Relaxed surfaces of LiYSc2Te4 (I4/mmm)

Miller indices refer to the conventional cell with roughly a = 5.9 Å, c = 11.9 Å. A slab's termination, or an adsorbate's site, needn't be the most stable one. Unless it was free, the lattice is the bulk crystal's, which may come from another functional.

A (100) slab with N added as an adsorbate (3 Li, 1 N, 6 Sc, 12 Te and 3 Y atoms), relaxed in RPBE with the first 16 atoms held:
25
Lattice="6.0476 0 0 0 12.0461 0 0 0 21.3476" pbc="T T F"
Te 0 0 6.018
Te 0 6.023 6.246
Te 3.024 3.056 6.296
Te 3.024 8.99 6.296
Y 3.024 0 6.502
Li 3.024 6.023 6.583
Sc 0 3.124 6.654
Sc 0 8.922 6.654
Li 0 0 9.424
Te 3.024 0 9.424
Te 0 2.878 9.424
Sc 3.024 3.087 9.424
Y 0 6.023 9.424
Te 3.024 6.023 9.424
Sc 3.024 8.959 9.424
Te 0 9.168 9.424
Sc 5.988 3.305 12.191
Li 2.944 6.103 12.297
Sc 0.336 9.155 12.27
Y 2.43 12.044 12.429
Te 2.936 3.109 12.5
Te 3.304 9.064 12.456
Te 6.037 6.135 12.603
N 0.559 11.039 12.795
Te 5.418 0.608 13.452

A (100) slab with N added as an adsorbate (3 Li, 1 N, 6 Sc, 12 Te and 3 Y atoms), relaxed in RPBE with the first 16 atoms held:
25
Lattice="6.0476 0 0 0 12.0461 0 0 0 21.3476" pbc="T T F"
Te 0 0 6.018
Te 0 6.023 6.246
Te 3.024 3.056 6.296
Te 3.024 8.99 6.296
Y 3.024 0 6.502
Li 3.024 6.023 6.583
Sc 0 3.124 6.654
Sc 0 8.922 6.654
Li 0 0 9.424
Te 3.024 0 9.424
Te 0 2.878 9.424
Sc 3.024 3.087 9.424
Y 0 6.023 9.424
Te 3.024 6.023 9.424
Sc 3.024 8.959 9.424
Te 0 9.168 9.424
Sc 0.078 3.161 12.222
Li 3.04 6.075 12.331
Te 3.089 9.005 12.288
Te 0.03 0.186 12.414
Te 3.079 3.11 12.464
Te 0.027 5.968 12.528
Y 3.079 12.037 13.048
Sc 0.989 9.973 14.105
N 2.26 11.113 14.717

A (100) slab with N added as an adsorbate (3 Li, 1 N, 6 Sc, 12 Te and 3 Y atoms), relaxed in RPBE with the first 16 atoms held:
25
Lattice="6.0476 0 0 0 12.0461 0 0 0 21.3476" pbc="T T F"
Te 0 0 6.018
Te 0 6.023 6.246
Te 3.024 3.056 6.296
Te 3.024 8.99 6.296
Y 3.024 0 6.502
Li 3.024 6.023 6.583
Sc 0 3.124 6.654
Sc 0 8.922 6.654
Li 0 0 9.424
Te 3.024 0 9.424
Te 0 2.878 9.424
Sc 3.024 3.087 9.424
Y 0 6.023 9.424
Te 3.024 6.023 9.424
Sc 3.024 8.959 9.424
Te 0 9.168 9.424
N 0.161 6.023 11.613
Li 2.263 6.023 12.143
Y 2.949 0 12.416
Te 2.915 3.207 12.455
Te 2.915 8.839 12.455
Sc 5.869 4.368 12.637
Sc 5.869 7.679 12.637
Te 5.97 0 12.695
Te 5.791 6.023 14.871

A (100) slab (3 Li, 6 Sc, 12 Te and 3 Y atoms), relaxed in RPBE with the first 16 atoms held:
24
Lattice="6.0476 0 0 0 12.0461 0 0 0 21.3476" pbc="T T F"
Te 0 0 6.018
Te 0 6.023 6.246
Te 3.024 3.056 6.296
Te 3.024 8.99 6.296
Y 3.024 0 6.502
Li 3.024 6.023 6.583
Sc 0 3.124 6.654
Sc 0 8.922 6.654
Li 0 0 9.424
Te 3.024 0 9.424
Te 0 2.878 9.424
Sc 3.024 3.087 9.424
Y 0 6.023 9.424
Te 3.024 6.023 9.424
Sc 3.024 8.959 9.424
Te 0 9.168 9.424
Sc 6.04 3.136 12.185
Sc 6.041 8.923 12.186
Y 3.016 0.003 12.346
Li 3.024 6.023 12.266
Te 3.017 3.058 12.553
Te 6.043 6.03 12.599
Te 3.016 8.996 12.552
Te 6.04 0.008 12.855
